Relaxed crystal structures

AgZn2O(BO3) (P21/c), relaxed in HSE06:
{"group": "P2_1/c", "cell": {"a": 8.407, "b": 4.963, "c": 12.037, "beta": 116.42}, "sites": [["Ag", "2c", 0, 0, 0.5], ["Ag", "2d", 0.5, 0, 0.5], ["Zn", "4e", 0.6353, 0.7478, 0.3296], ["Zn", "4e", 0.8646, 0.7432, 0.1744], ["B", "4e", 0.2535, 0.7384, 0.2552], ["O", "4e", 0.2461, 0.0136, 0.2418], ["O", "4e", 0.398, 0.5921, 0.267], ["O", "4e", 0.1119, 0.6043, 0.2573], ["O", "4e", 0.7518, 0.8586, 0.5015]]}
